Relaxed structures from a DFT study of atomic F adsorbed on bare TiN(100)

They can include metastable forms and reference structures, such as a clean host or a free molecule. Learned potentials proposed many of the starting structures, and made any amorphous part.

A slab (FN52Ti52), relaxed in r2SCAN+rVV10 with the first 52 atoms held:
105
Lattice="10.77 0 0 0 10.77 0 0 0 23" pbc="T T F"
N 0 0 5
Ti 2.071 0.414 5
N 4.142 0.828 5
Ti 6.213 1.243 5
N 8.285 1.657 5
Ti 10.356 2.071 5
N 1.657 2.485 5
Ti 3.728 2.9 5
N 5.799 3.314 5
Ti 7.87 3.728 5
N 9.941 4.142 5
Ti 1.243 4.557 5
N 3.314 4.971 5
Ti 5.385 5.385 5
N 7.456 5.799 5
Ti 9.527 6.213 5
N 0.828 6.628 5
Ti 2.9 7.042 5
N 4.971 7.456 5
Ti 7.042 7.87 5
N 9.113 8.285 5
Ti 0.414 8.699 5
N 2.485 9.113 5
Ti 4.557 9.527 5
N 6.628 9.941 5
Ti 8.699 10.356 5
Ti 0 0 7.112
N 2.071 0.414 7.112
Ti 4.142 0.828 7.112
N 6.213 1.243 7.112
Ti 8.285 1.657 7.112
N 10.356 2.071 7.112
Ti 1.657 2.485 7.112
N 3.728 2.9 7.112
Ti 5.799 3.314 7.112
N 7.87 3.728 7.112
Ti 9.941 4.142 7.112
N 1.243 4.557 7.112
Ti 3.314 4.971 7.112
N 5.385 5.385 7.112
Ti 7.456 5.799 7.112
N 9.527 6.213 7.112
Ti 0.828 6.628 7.112
N 2.9 7.042 7.112
Ti 4.971 7.456 7.112
N 7.042 7.87 7.112
Ti 9.113 8.285 7.112
N 0.414 8.699 7.112
Ti 2.485 9.113 7.112
N 4.557 9.527 7.112
Ti 6.628 9.941 7.112
N 8.699 10.356 7.112
Ti 2.072 0.412 9.224
N 4.144 0.828 9.238
Ti 6.215 1.244 9.224
N 8.286 1.652 9.241
Ti 10.355 2.066 9.221
N 1.656 2.484 9.238
Ti 3.728 2.9 9.223
N 5.8 3.315 9.238
Ti 7.871 3.733 9.221
N 9.94 4.148 9.241
Ti 1.24 4.556 9.224
N 3.312 4.972 9.238
Ti 5.384 5.387 9.224
N 7.457 5.801 9.24
Ti 9.523 6.24 9.22
N 0.827 6.628 9.24
Ti 2.895 7.042 9.221
N 4.976 7.457 9.241
Ti 7.069 7.875 9.22
Ti 0.387 8.694 9.219
N 2.48 9.112 9.241
Ti 4.562 9.527 9.221
N 6.63 9.941 9.24
Ti 8.703 10.329 9.219
N -0.001 10.768 9.24
N 9.113 8.285 9.273
Ti 4.144 0.827 11.23
Ti 8.283 1.666 11.226
Ti 1.655 2.484 11.23
Ti 5.801 3.316 11.23
Ti 9.944 4.133 11.226
Ti 3.312 4.972 11.23
Ti 7.46 5.804 11.23
Ti 0.824 6.631 11.23
Ti 4.962 7.454 11.226
Ti 2.494 9.115 11.226
Ti 6.632 9.938 11.23
Ti 10.767 10.766 11.23
N 9.53 6.203 11.346
N 7.031 7.867 11.346
N 0.425 8.702 11.345
N 8.696 10.367 11.346
N 2.073 0.413 11.379
N 6.214 1.244 11.379
N 10.356 2.07 11.38
N 3.728 2.9 11.381
N 7.871 3.729 11.38
N 1.242 4.555 11.379
N 5.383 5.386 11.379
N 2.899 7.042 11.38
N 4.557 9.527 11.38
Ti 9.113 8.285 11.537
F 9.114 8.286 13.356

A slab (FN52Ti52), relaxed in rev-vdW-DF2 with the first 52 atoms held:
105
Lattice="10.7851 0 0 0 10.7851 0 0 0 23.0322" pbc="T T F"
N 0 0 5.007
Ti 2.074 0.415 5.007
N 4.148 0.829 5.007
Ti 6.222 1.245 5.007
N 8.297 1.659 5.007
Ti 10.37 2.074 5.007
N 1.659 2.489 5.007
Ti 3.733 2.904 5.007
N 5.807 3.319 5.007
Ti 7.881 3.733 5.007
N 9.955 4.148 5.007
Ti 1.245 4.563 5.007
N 3.319 4.978 5.007
Ti 5.393 5.393 5.007
N 7.466 5.807 5.007
Ti 9.54 6.222 5.007
N 0.829 6.637 5.007
Ti 2.904 7.052 5.007
N 4.978 7.466 5.007
Ti 7.052 7.881 5.007
N 9.126 8.297 5.007
Ti 0.415 8.711 5.007
N 2.489 9.126 5.007
Ti 4.563 9.54 5.007
N 6.637 9.955 5.007
Ti 8.711 10.37 5.007
Ti 0 0 7.122
N 2.074 0.415 7.122
Ti 4.148 0.829 7.122
N 6.222 1.245 7.122
Ti 8.297 1.659 7.122
N 10.37 2.074 7.122
Ti 1.659 2.489 7.122
N 3.733 2.904 7.122
Ti 5.807 3.319 7.122
N 7.881 3.733 7.122
Ti 9.955 4.148 7.122
N 1.245 4.563 7.122
Ti 3.319 4.978 7.122
N 5.393 5.393 7.122
Ti 7.466 5.807 7.122
N 9.54 6.222 7.122
Ti 0.829 6.637 7.122
N 2.904 7.052 7.122
Ti 4.978 7.466 7.122
N 7.052 7.881 7.122
Ti 9.126 8.297 7.122
N 0.415 8.711 7.122
Ti 2.489 9.126 7.122
N 4.563 9.54 7.122
Ti 6.637 9.955 7.122
N 8.711 10.37 7.122
Ti 2.075 0.413 9.232
Ti 6.223 1.245 9.232
Ti 10.37 2.07 9.229
Ti 3.733 2.904 9.231
Ti 7.882 3.738 9.229
Ti 1.243 4.562 9.232
Ti 5.392 5.394 9.232
Ti 9.536 6.249 9.229
Ti 2.899 7.052 9.229
Ti 7.079 7.886 9.229
Ti 0.388 8.706 9.229
Ti 4.568 9.54 9.229
Ti 8.716 10.343 9.229
N 4.149 0.829 9.251
N 8.297 1.654 9.253
N 1.659 2.488 9.251
N 5.808 3.32 9.251
N 9.954 4.153 9.253
N 3.317 4.979 9.251
N 7.467 5.809 9.253
N 0.828 6.638 9.252
N 4.983 7.468 9.253
N 9.126 8.296 9.287
N 2.484 9.125 9.253
N 6.639 9.955 9.252
N -0.001 10.783 9.253
Ti 4.149 0.828 11.244
Ti 8.294 1.667 11.239
Ti 1.658 2.488 11.244
Ti 5.809 3.32 11.244
Ti 9.957 4.14 11.24
Ti 3.317 4.979 11.244
Ti 7.469 5.81 11.244
Ti 0.827 6.639 11.244
Ti 4.969 7.465 11.24
Ti 2.497 9.128 11.239
Ti 6.639 9.953 11.244
Ti 10.783 10.783 11.244
N 2.075 0.414 11.393
N 6.223 1.246 11.393
N 10.37 2.073 11.394
N 3.733 2.904 11.395
N 7.881 3.734 11.393
N 1.244 4.561 11.393
N 5.391 5.393 11.393
N 9.544 6.212 11.36
N 2.903 7.052 11.394
N 7.041 7.878 11.36
N 0.425 8.714 11.36
N 4.564 9.54 11.393
N 8.708 10.381 11.36
Ti 9.126 8.297 11.548
F 9.127 8.298 13.38

A slab (FN52Ti52), relaxed in vdW-DF2 with the first 52 atoms held:
105
Lattice="11.0371 0 0 0 11.0371 0 0 0 23.5704" pbc="T T F"
N 0 0 5.124
Ti 2.122 0.424 5.124
N 4.245 0.849 5.124
Ti 6.367 1.274 5.124
N 8.491 1.698 5.124
Ti 10.613 2.122 5.124
N 1.698 2.547 5.124
Ti 3.821 2.972 5.124
N 5.943 3.396 5.124
Ti 8.065 3.821 5.124
N 10.188 4.245 5.124
Ti 1.274 4.67 5.124
N 3.396 5.094 5.124
Ti 5.519 5.519 5.124
N 7.641 5.943 5.124
Ti 9.763 6.367 5.124
N 0.849 6.792 5.124
Ti 2.972 7.217 5.124
N 5.094 7.641 5.124
Ti 7.217 8.065 5.124
N 9.339 8.491 5.124
Ti 0.424 8.915 5.124
N 2.547 9.339 5.124
Ti 4.67 9.763 5.124
N 6.792 10.188 5.124
Ti 8.915 10.613 5.124
Ti 0 0 7.288
N 2.122 0.424 7.288
Ti 4.245 0.849 7.288
N 6.367 1.274 7.288
Ti 8.491 1.698 7.288
N 10.613 2.122 7.288
Ti 1.698 2.547 7.288
N 3.821 2.972 7.288
Ti 5.943 3.396 7.288
N 8.065 3.821 7.288
Ti 10.188 4.245 7.288
N 1.274 4.67 7.288
Ti 3.396 5.094 7.288
N 5.519 5.519 7.288
Ti 7.641 5.943 7.288
N 9.763 6.367 7.288
Ti 0.849 6.792 7.288
N 2.972 7.217 7.288
Ti 5.094 7.641 7.288
N 7.217 8.065 7.288
Ti 9.339 8.491 7.288
N 0.424 8.915 7.288
Ti 2.547 9.339 7.288
N 4.67 9.763 7.288
Ti 6.792 10.188 7.288
N 8.915 10.613 7.288
Ti 10.611 2.116 9.447
Ti 8.067 3.828 9.447
Ti 2.965 7.218 9.447
Ti 4.676 9.763 9.447
Ti 2.124 0.422 9.451
N 4.247 0.848 9.478
Ti 6.37 1.275 9.451
N 8.491 1.693 9.482
N 1.697 2.545 9.478
Ti 3.821 2.972 9.45
N 5.944 3.398 9.479
N 10.187 4.251 9.482
Ti 1.271 4.668 9.451
N 3.394 5.095 9.479
Ti 5.517 5.521 9.451
N 7.642 5.945 9.48
Ti 9.758 6.405 9.452
N 0.847 6.793 9.48
N 5.099 7.642 9.482
Ti 7.254 8.071 9.452
N 9.339 8.49 9.498
Ti 0.387 8.909 9.451
N 2.542 9.338 9.482
N 6.794 10.187 9.48
Ti 8.92 10.575 9.451
N -0.001 11.035 9.48
Ti 4.247 0.848 11.514
Ti 8.487 1.709 11.51
Ti 1.697 2.545 11.514
Ti 5.944 3.399 11.515
Ti 10.192 4.234 11.51
Ti 3.393 5.095 11.515
Ti 7.646 5.949 11.514
Ti 0.843 6.797 11.514
Ti 5.083 7.637 11.51
Ti 2.558 9.343 11.51
Ti 6.798 10.183 11.514
Ti 11.032 11.032 11.514
N 2.124 0.424 11.648
N 6.368 1.275 11.648
N 10.612 2.123 11.649
N 3.821 2.971 11.65
N 8.066 3.82 11.649
N 1.273 4.668 11.648
N 5.517 5.519 11.648
N 9.766 6.361 11.619
N 2.972 7.217 11.649
N 7.211 8.063 11.619
N 0.431 8.917 11.619
N 4.669 9.763 11.649
N 8.912 10.619 11.619
Ti 9.339 8.491 11.871
F 9.34 8.492 13.726

A slab (FN52Ti52), relaxed in RPBE with the first 52 atoms held:
105
Lattice="10.896 0 0 0 10.896 0 0 0 23.2691" pbc="T T F"
N 0 0 5.058
Ti 2.095 0.419 5.058
N 4.191 0.838 5.058
Ti 6.286 1.258 5.058
N 8.382 1.676 5.058
Ti 10.477 2.095 5.058
N 1.676 2.514 5.058
Ti 3.772 2.934 5.058
N 5.867 3.353 5.058
Ti 7.962 3.772 5.058
N 10.057 4.191 5.058
Ti 1.258 4.61 5.058
N 3.353 5.029 5.058
Ti 5.448 5.448 5.058
N 7.543 5.867 5.058
Ti 9.639 6.286 5.058
N 0.838 6.706 5.058
Ti 2.934 7.124 5.058
N 5.029 7.543 5.058
Ti 7.124 7.962 5.058
N 9.22 8.382 5.058
Ti 0.419 8.801 5.058
N 2.514 9.22 5.058
Ti 4.61 9.639 5.058
N 6.706 10.057 5.058
Ti 8.801 10.477 5.058
Ti 0 0 7.195
N 2.095 0.419 7.195
Ti 4.191 0.838 7.195
N 6.286 1.258 7.195
Ti 8.382 1.676 7.195
N 10.477 2.095 7.195
Ti 1.676 2.514 7.195
N 3.772 2.934 7.195
Ti 5.867 3.353 7.195
N 7.962 3.772 7.195
Ti 10.057 4.191 7.195
N 1.258 4.61 7.195
Ti 3.353 5.029 7.195
N 5.448 5.448 7.195
Ti 7.543 5.867 7.195
N 9.639 6.286 7.195
Ti 0.838 6.706 7.195
N 2.934 7.124 7.195
Ti 5.029 7.543 7.195
N 7.124 7.962 7.195
Ti 9.22 8.382 7.195
N 0.419 8.801 7.195
Ti 2.514 9.22 7.195
N 4.61 9.639 7.195
Ti 6.706 10.057 7.195
N 8.801 10.477 7.195
Ti 2.097 0.417 9.331
N 4.192 0.837 9.343
Ti 6.288 1.258 9.331
N 8.383 1.671 9.346
Ti 10.476 2.09 9.328
N 1.675 2.513 9.343
Ti 3.772 2.934 9.33
N 5.868 3.354 9.343
Ti 7.963 3.778 9.327
N 10.056 4.196 9.346
Ti 1.255 4.609 9.33
N 3.351 5.03 9.343
Ti 5.447 5.45 9.331
N 7.544 5.87 9.346
Ti 9.633 6.317 9.329
N 0.836 6.706 9.346
Ti 2.928 7.125 9.328
N 5.035 7.545 9.346
Ti 7.155 7.968 9.329
Ti 0.388 8.795 9.329
N 2.509 9.218 9.346
Ti 4.616 9.638 9.327
N 6.708 10.057 9.346
Ti 8.806 10.446 9.328
N -0.001 10.894 9.346
N 9.22 8.382 9.38
Ti 8.379 1.686 11.345
Ti 10.06 4.181 11.346
Ti 5.019 7.541 11.346
Ti 2.524 9.222 11.345
Ti 4.192 0.837 11.35
Ti 1.675 2.513 11.35
Ti 5.868 3.354 11.35
Ti 3.351 5.03 11.35
Ti 7.546 5.87 11.352
Ti 0.836 6.707 11.352
Ti 6.708 10.056 11.351
Ti 10.894 10.894 11.351
N 2.098 0.419 11.516
N 6.287 1.26 11.516
N 10.477 2.095 11.517
N 3.772 2.933 11.519
N 7.962 3.772 11.517
N 1.257 4.607 11.516
N 5.446 5.448 11.516
N 9.642 6.274 11.483
N 2.933 7.124 11.517
N 7.112 7.959 11.483
N 0.431 8.804 11.483
N 4.611 9.639 11.517
N 8.797 10.489 11.483
Ti 9.22 8.382 11.681
F 9.221 8.383 13.53
